Relaxed structures: SrAu2SnS4

Films of SrAu2SnS4 with (010) faces were cut to different thicknesses. Each has the bulk's composition, and bare surfaces. Indices refer to the conventional cell of the ordered crystal (I222). The in-plane lattice was held at the bulk's, and all atoms relaxed.

The (010) surface of SrAu2SnS4 (I222), 7.6 Å film, relaxed in r2SCAN (VASP):
16
Lattice="8.2587 0 0 0 6.5198 0 0 0 19.7494" pbc="T T F"
Au 0 3.26 6.325
S 6.767 1.483 6.407
S 1.491 5.037 6.407
Sn 0 0 7.595
Sr 4.129 3.26 8.337
S 1.362 1.368 9.176
S 6.896 5.152 9.176
Au 0 3.26 9.285
Au 4.129 0 10.464
S 5.492 1.892 10.574
S 2.767 4.628 10.574
Sr 0 0 11.413
Sn 4.129 3.26 12.155
S 2.638 1.777 13.343
S 5.621 4.743 13.343
Au 4.129 0 13.425

The (010) surface of SrAu2SnS4 (I222), 7.6 Å film, relaxed in PBEsol (VASP):
16
Lattice="7.9476 0 0 0 6.4685 0 0 0 19.7494" pbc="T T F"
S 6.45 1.487 6.435
Au 0 3.234 6.384
S 1.498 4.981 6.435
Sn 0 0 7.627
Sr 3.974 3.234 8.323
S 1.37 1.36 9.204
S 6.577 5.109 9.204
Au 0 3.234 9.302
Au 3.974 0 10.448
S 5.344 1.874 10.546
S 2.604 4.594 10.546
Sr 0 0 11.426
Sn 3.974 3.234 12.123
S 2.476 1.747 13.315
S 5.471 4.721 13.315
Au 3.974 0 13.366

The (010) surface of SrAu2SnS4 (I222), 11.4 Å film, relaxed in r2SCAN (VASP):
24
Lattice="8.2587 0 0 0 6.5198 0 0 0 23.5572" pbc="T T F"
S 6.787 1.465 6.532
Au 0 3.26 6.475
S 1.472 5.055 6.532
Sn 0 0 7.804
Sr 4.129 3.26 8.083
S 1.354 1.369 9.355
Au 0 3.26 9.449
S 6.905 5.151 9.355
Au 4.129 0 10.282
S 5.489 1.879 10.317
S 2.77 4.64 10.317
Sr 0 0 11.779
Sn 4.129 3.26 11.779
S 2.77 1.879 13.24
S 5.489 4.64 13.24
Au 4.129 0 13.275
Au 0 3.26 14.108
S 6.905 1.369 14.202
S 1.354 5.151 14.202
Sr 4.129 3.26 15.475
Sn 0 0 15.753
S 1.472 1.465 17.025
S 6.787 5.055 17.025
Au 0 3.26 17.082

The (010) surface of SrAu2SnS4 (I222), 11.4 Å film, relaxed in PBEsol (VASP):
24
Lattice="7.9476 0 0 0 6.4685 0 0 0 23.5572" pbc="T T F"
S 6.471 1.468 6.538
Au 0 3.234 6.509
S 1.477 5 6.538
Sn 0 0 7.81
Sr 3.974 3.234 8.116
S 1.363 1.361 9.362
Au 0 3.234 9.437
S 6.584 5.108 9.362
Au 3.974 0 10.309
S 5.353 1.857 10.326
S 2.595 4.612 10.326
Sr 0 0 11.779
Sn 3.974 3.234 11.779
Au 3.974 0 13.249
S 2.595 1.857 13.232
S 5.353 4.612 13.232
Au 0 3.234 14.12
S 6.584 1.361 14.195
S 1.363 5.108 14.195
Sr 3.974 3.234 15.441
Sn 0 0 15.747
S 1.477 1.468 17.019
Au 0 3.234 17.048
S 6.471 5 17.019

The (010) surface of SrAu2SnS4 (I222), 15.2 Å film, relaxed in r2SCAN (VASP):
32
Lattice="8.2587 0 0 0 6.5198 0 0 0 27.3649" pbc="T T F"
Au 0 3.26 6.384
S 6.777 1.473 6.458
S 1.482 5.047 6.458
Sn 0 0 7.695
Sr 4.129 3.26 8.148
S 1.369 1.376 9.243
S 6.89 5.144 9.243
Au 0 3.26 9.351
Au 4.129 0 10.39
S 5.474 1.892 10.405
S 2.785 4.628 10.405
Sr 0 0 11.598
Sn 4.129 3.26 11.916
Au 4.129 0 13.404
S 2.782 1.881 13.374
S 5.477 4.639 13.374
S 6.911 1.379 13.991
Au 0 3.26 13.961
S 1.347 5.141 13.991
Sn 0 0 15.449
Sr 4.129 3.26 15.767
S 1.344 1.368 16.96
Au 0 3.26 16.975
S 6.914 5.151 16.96
Au 4.129 0 18.013
S 5.498 1.884 18.122
S 2.76 4.636 18.122
Sr 0 0 19.217
Sn 4.129 3.26 19.67
S 2.647 1.787 20.907
S 5.611 4.733 20.907
Au 4.129 0 20.981

The (010) surface of SrAu2SnS4 (I222), 15.2 Å film, relaxed in PBEsol (VASP):
32
Lattice="7.9476 0 0 0 6.4685 0 0 0 27.3649" pbc="T T F"
S 6.462 1.476 6.502
Au 0 3.234 6.46
S 1.486 4.993 6.502
Sn 0 0 7.744
Sr 3.974 3.234 8.179
S 1.375 1.367 9.292
S 6.572 5.101 9.292
Au 0 3.234 9.382
Au 3.974 0 10.411
S 5.336 1.87 10.409
S 2.612 4.599 10.409
Sr 0 0 11.636
Sn 3.974 3.234 11.91
Au 3.974 0 13.362
S 2.608 1.859 13.362
S 5.34 4.609 13.362
S 6.582 1.375 14.003
Au 0 3.234 14.002
S 1.366 5.094 14.003
Sn 0 0 15.455
Sr 3.974 3.234 15.728
S 1.362 1.365 16.956
Au 0 3.234 16.954
S 6.586 5.104 16.956
Au 3.974 0 17.983
S 5.349 1.867 18.073
S 2.598 4.601 18.073
Sr 0 0 19.186
Sn 3.974 3.234 19.621
Au 3.974 0 20.905
S 2.488 1.759 20.863
S 5.46 4.71 20.863

The (010) surface of SrAu2SnS4 (I222), 19.0 Å film, relaxed in r2SCAN (VASP):
40
Lattice="8.2587 0 0 0 6.5198 0 0 0 31.1726" pbc="T T F"
Au 0 3.26 6.398
S 6.78 1.47 6.465
S 1.478 5.05 6.465
Sn 0 0 7.717
Sr 4.129 3.26 8.09
S 1.362 1.372 9.266
S 6.897 5.148 9.266
Au 0 3.26 9.365
Au 4.129 0 10.306
S 5.482 1.886 10.338
S 2.776 4.634 10.338
Sr 0 0 11.658
Sn 4.129 3.26 11.824
Au 4.129 0 13.306
S 2.761 1.87 13.264
S 5.498 4.65 13.264
S 6.921 1.368 14.085
Au 0 3.26 14.078
S 1.338 5.151 14.085
Sn 0 0 15.586
Sr 4.129 3.26 15.586
S 1.338 1.368 17.088
Au 0 3.26 17.095
S 6.921 5.151 17.088
Au 4.129 0 17.866
S 5.498 1.87 17.909
S 2.761 4.65 17.909
Sn 4.129 3.26 19.349
Sr 0 0 19.515
S 2.776 1.886 20.835
S 5.482 4.634 20.835
Au 4.129 0 20.866
Au 0 3.26 21.807
S 6.897 1.372 21.906
S 1.362 5.148 21.906
Sr 4.129 3.26 23.083
Sn 0 0 23.456
S 1.478 1.47 24.708
S 6.78 5.05 24.708
Au 0 3.26 24.774

The (010) surface of SrAu2SnS4 (I222), 19.0 Å film, relaxed in PBEsol (VASP):
40
Lattice="7.9476 0 0 0 6.4685 0 0 0 31.1726" pbc="T T F"
S 6.465 1.473 6.515
Au 0 3.234 6.477
S 1.482 4.996 6.515
Sn 0 0 7.769
Sr 3.974 3.234 8.148
S 1.371 1.364 9.318
S 6.577 5.104 9.318
Au 0 3.234 9.4
Au 3.974 0 10.358
S 5.344 1.864 10.37
S 2.604 4.605 10.37
Sr 0 0 11.691
Sn 3.974 3.234 11.849
Au 3.974 0 13.301
S 2.59 1.849 13.284
S 5.358 4.62 13.284
S 6.594 1.364 14.092
Au 0 3.234 14.11
S 1.354 5.105 14.092
Sn 0 0 15.586
Sr 3.974 3.234 15.586
S 1.354 1.364 17.081
Au 0 3.234 17.063
S 6.594 5.105 17.081
Au 3.974 0 17.872
S 5.358 1.849 17.889
S 2.59 4.62 17.889
Sn 3.974 3.234 19.324
Sr 0 0 19.482
Au 3.974 0 20.815
S 2.604 1.864 20.803
S 5.344 4.605 20.803
Au 0 3.234 21.773
S 6.577 1.364 21.855
S 1.371 5.104 21.855
Sr 3.974 3.234 23.025
Sn 0 0 23.403
S 1.482 1.473 24.658
Au 0 3.234 24.696
S 6.465 4.996 24.658
